Relaxed structures: I4/mcm TiSb2(110) on Fm-3m TiN(100)

2 cells of TiSb2(110) on 6 of TiN(100), with [001] along [011]; the film is strained by +3.5% and −4.9% in the plane and +0.4% along its normal. The learned potential PET-MAD placed the film on the substrate, for up to three pairs of terminations. DFT then relaxed up to 6 Å on each side of the interface, with the rest of the substrate held and the rest of the film rigid, and the same atoms of each slab alone.

The interface (36 N, 24 Sb and 48 Ti atoms), relaxed in r2SCAN+rVV10:
108
Lattice="5.9858 0 0 0 8.9787 0 0 0 40.32" pbc="T T F"
N 0.001 0 7.072
N 2.994 0 7.072
N 0.001 2.993 7.072
N 2.994 2.993 7.072
N 0.001 5.985 7.072
N 2.994 5.985 7.072
Ti 1.496 1.494 7.254
Ti 4.489 1.494 7.254
Ti 1.496 4.487 7.254
Ti 4.489 4.487 7.254
Ti 1.496 7.48 7.254
Ti 4.489 7.48 7.254
N 1.496 1.495 9.235
N 4.489 1.495 9.235
N 1.496 4.488 9.235
N 4.489 4.488 9.235
N 1.496 7.481 9.235
N 4.489 7.481 9.235
Ti 2.991 2.991 9.255
Ti 5.984 2.991 9.255
Ti 2.991 5.984 9.255
Ti 5.984 5.984 9.255
Ti 2.991 8.977 9.255
Ti 5.984 8.977 9.255
Ti 1.494 1.496 11.335
Ti 4.487 1.496 11.335
Ti 1.494 4.489 11.335
Ti 4.487 4.489 11.335
Ti 1.494 7.482 11.335
Ti 4.487 7.482 11.335
N -0.001 2.992 11.365
N 2.992 2.992 11.365
N -0.001 5.984 11.365
N 2.992 5.984 11.365
N -0.001 8.977 11.365
N 2.992 8.977 11.365
N 1.494 1.496 13.444
N 4.488 1.496 13.444
N 1.494 4.489 13.437
N 4.487 4.489 13.437
N 1.495 7.482 13.444
N 4.487 7.482 13.444
Ti 5.984 0.004 13.488
Ti 2.991 2.991 13.486
Ti 5.984 2.992 13.479
Ti 2.991 5.986 13.479
Ti 5.984 5.987 13.486
Ti 2.991 8.974 13.488
N 2.99 0.001 15.597
Ti 1.488 1.485 15.568
Ti 4.492 1.485 15.568
N 2.99 2.985 15.596
N 5.983 2.99 15.588
Ti 1.494 4.489 15.55
Ti 4.486 4.489 15.55
N 2.99 5.987 15.588
N 5.983 5.993 15.597
Ti 1.499 7.493 15.569
Ti 4.481 7.492 15.568
N 5.983 8.977 15.598
Ti 2.99 2.979 17.595
N 1.494 4.489 17.622
N 4.486 4.489 17.623
Ti 5.983 5.998 17.596
Ti 5.983 0.021 17.664
N 1.504 1.506 17.676
N 4.476 1.506 17.676
Ti 5.983 3.035 17.651
Ti 2.99 5.943 17.651
N 1.483 7.472 17.677
N 4.497 7.472 17.678
Ti 2.99 8.958 17.664
Sb 5.985 3.628 20.531
Sb 2.99 5.388 20.532
Sb 0.003 0.65 20.552
Sb 2.994 8.358 20.553
Sb 3.037 2.291 21.834
Sb 0.043 6.724 21.843
Ti 1.506 0.03 22.925
Ti 4.498 0.007 22.924
Ti 1.512 4.494 22.863
Ti 4.504 4.521 22.864
Sb 5.984 2.26 23.776
Sb 2.992 6.755 23.777
Sb 3.007 0.879 25.247
Sb 3.005 3.664 25.232
Sb 0.016 5.35 25.233
Sb 0.011 8.136 25.247
Sb 0.008 2.261 26.653
Sb 3.001 6.751 26.653
Ti 1.508 0.02 27.597
Ti 4.501 0.016 27.605
Ti 1.508 4.506 27.605
Ti 4.501 4.51 27.597
Sb 3.01 2.262 28.571
Sb 0.017 6.751 28.571
Sb 0.011 0.874 29.941
Sb 0.012 3.654 29.946
Sb 3.004 5.363 29.941
Sb 3.005 8.143 29.946
Sb 3 2.266 31.57
Sb 0.007 6.755 31.57
Ti 1.516 0.016 32.236
Ti 4.508 0.03 32.234
Ti 1.515 4.519 32.234
Ti 4.509 4.505 32.236
Sb 0.027 2.264 33.296
Sb 3.02 6.754 33.296

The strained slab of I4/mcm TiSb2(110) alone (24 Sb and 12 Ti atoms), relaxed in r2SCAN+rVV10:
36
Lattice="5.9858 0 0 0 8.9787 0 0 0 25.92" pbc="T T F"
Sb 5.82 0.74 6.529
Sb 5.832 3.786 6.527
Sb 2.816 5.215 6.528
Sb 2.784 8.272 6.526
Sb 3.25 2.258 7.889
Sb 0.259 6.75 7.889
Ti 4.533 8.88 8.949
Ti 1.54 0.127 8.963
Ti 1.54 4.392 8.96
Ti 4.534 4.615 8.954
Sb 5.89 2.259 9.833
Sb 2.9 6.748 9.833
Sb 3.028 0.863 11.311
Sb 3.023 3.657 11.311
Sb 0.031 5.353 11.31
Sb 0.026 8.146 11.31
Sb 0 2.261 12.724
Sb 2.993 6.751 12.724
Ti 1.5 0.02 13.668
Ti 4.493 0.016 13.676
Ti 1.5 4.506 13.676
Ti 4.493 4.51 13.668
Sb 3.002 2.262 14.641
Sb 0.009 6.751 14.641
Sb 0.003 0.874 16.011
Sb 0.004 3.654 16.017
Sb 2.996 5.363 16.011
Sb 2.997 8.143 16.017
Sb 2.992 2.266 17.64
Sb 5.984 6.755 17.64
Ti 1.507 0.016 18.307
Ti 4.499 0.03 18.304
Ti 1.506 4.519 18.304
Ti 4.5 4.505 18.307
Sb 0.018 2.264 19.366
Sb 3.011 6.754 19.366

The interface (36 N, 24 Sb and 48 Ti atoms), relaxed in r2SCAN+rVV10:
108
Lattice="5.9858 0 0 0 8.9787 0 0 0 40.32" pbc="T T F"
N 0.001 0 7.069
N 2.994 0 7.069
N 0.001 2.993 7.069
N 2.994 2.993 7.069
N 0.001 5.985 7.069
N 2.994 5.985 7.069
Ti 1.496 1.494 7.251
Ti 4.489 1.494 7.251
Ti 1.496 4.487 7.251
Ti 4.489 4.487 7.251
Ti 1.496 7.48 7.251
Ti 4.489 7.48 7.251
N 1.496 1.495 9.232
N 4.489 1.495 9.232
N 1.496 4.488 9.232
N 4.489 4.488 9.232
N 1.496 7.481 9.232
N 4.489 7.481 9.232
Ti 2.991 2.991 9.252
Ti 5.984 2.991 9.252
Ti 2.991 5.984 9.252
Ti 5.984 5.984 9.252
Ti 2.991 8.977 9.252
Ti 5.984 8.977 9.252
Ti 1.494 1.496 11.332
Ti 4.487 1.496 11.332
Ti 1.494 4.489 11.332
Ti 4.487 4.489 11.332
Ti 1.494 7.482 11.332
Ti 4.487 7.482 11.332
N -0.001 2.992 11.362
N 2.992 2.992 11.362
N -0.001 5.984 11.362
N 2.992 5.984 11.362
N -0.001 8.977 11.362
N 2.992 8.977 11.362
N 1.494 1.497 13.434
N 4.484 1.496 13.435
N 1.493 4.489 13.44
N 4.486 4.489 13.44
N 1.491 7.481 13.435
N 4.487 7.481 13.435
Ti 2.989 0.005 13.475
Ti 2.989 2.993 13.476
Ti 5.982 2.992 13.486
Ti 2.989 5.985 13.486
Ti 5.981 5.985 13.476
Ti 5.982 8.972 13.476
Ti 1.493 1.501 15.55
N 2.986 -0.001 15.587
N 5.979 -0.001 15.587
Ti 4.48 1.502 15.551
N 2.987 2.995 15.589
N 5.979 2.995 15.597
Ti 1.491 4.49 15.555
Ti 4.483 4.488 15.556
N 2.987 5.983 15.597
N 5.98 5.982 15.589
Ti 1.487 7.475 15.551
Ti 4.486 7.476 15.55
Ti 2.982 0.014 17.593
N 1.464 1.481 17.638
Ti 5.98 2.983 17.587
Ti 2.987 5.994 17.587
N 4.457 7.497 17.639
Ti 5.975 8.964 17.592
N 4.504 1.485 17.652
Ti 2.988 3.002 17.655
N 1.489 4.49 17.704
N 4.481 4.487 17.704
Ti 5.981 5.975 17.654
N 1.511 7.493 17.653
Sb 2.858 2.24 20.433
Sb 5.851 6.72 20.434
Ti 1.346 4.471 21.537
Ti 4.339 4.49 21.538
Ti 1.346 0 21.56
Ti 4.34 8.961 21.56
Sb 5.824 2.238 22.309
Sb 2.831 6.723 22.309
Sb 2.837 3.63 23.846
Sb 5.833 5.33 23.847
Sb 2.841 0.845 23.854
Sb 5.831 8.115 23.853
Sb 5.828 2.236 25.269
Sb 2.835 6.723 25.269
Ti 1.341 4.477 26.216
Ti 4.334 4.481 26.208
Ti 1.341 8.971 26.208
Ti 4.334 8.967 26.216
Sb 2.841 2.233 27.164
Sb 5.834 6.722 27.164
Sb 5.839 0.836 28.583
Sb 5.817 3.628 28.585
Sb 2.846 5.325 28.583
Sb 2.824 8.118 28.585
Sb 2.821 2.232 30.042
Sb 5.814 6.721 30.042
Ti 4.335 0.003 30.907
Ti 1.342 4.493 30.907
Ti 4.337 4.461 30.914
Ti 1.344 8.95 30.914
Sb 5.866 2.232 32.065
Sb 2.873 6.722 32.065
Sb 2.828 0.718 33.335
Sb 2.819 3.756 33.336
Sb 5.821 5.207 33.335
Sb 5.812 8.245 33.336

The strained slab of I4/mcm TiSb2(110) alone (24 Sb and 12 Ti atoms), relaxed in r2SCAN+rVV10:
36
Lattice="5.9858 0 0 0 8.9787 0 0 0 25.92" pbc="T T F"
Sb 2.834 2.234 6.399
Sb 5.827 6.723 6.399
Ti 1.307 0.028 7.583
Ti 1.307 4.438 7.582
Ti 4.3 4.517 7.583
Ti 4.3 8.928 7.582
Sb 5.736 2.233 8.363
Sb 2.743 6.722 8.363
Sb 2.797 0.842 9.882
Sb 2.794 3.624 9.883
Sb 5.79 5.332 9.882
Sb 5.787 8.113 9.882
Sb 5.768 2.233 11.305
Sb 2.776 6.722 11.305
Ti 4.28 4.48 12.246
Ti 1.288 8.969 12.246
Ti 1.288 4.476 12.254
Ti 4.281 8.965 12.254
Sb 2.788 2.232 13.202
Sb 5.78 6.721 13.202
Sb 5.786 0.834 14.621
Sb 5.763 3.627 14.623
Sb 2.793 5.324 14.621
Sb 2.771 8.116 14.623
Sb 2.768 2.23 16.08
Sb 5.76 6.72 16.08
Ti 4.282 0.002 16.945
Ti 1.289 4.491 16.945
Ti 4.284 4.46 16.952
Ti 1.291 8.949 16.952
Sb 5.812 2.231 18.102
Sb 2.82 6.721 18.102
Sb 2.775 0.717 19.373
Sb 2.766 3.754 19.374
Sb 5.767 5.206 19.373
Sb 5.759 8.244 19.374
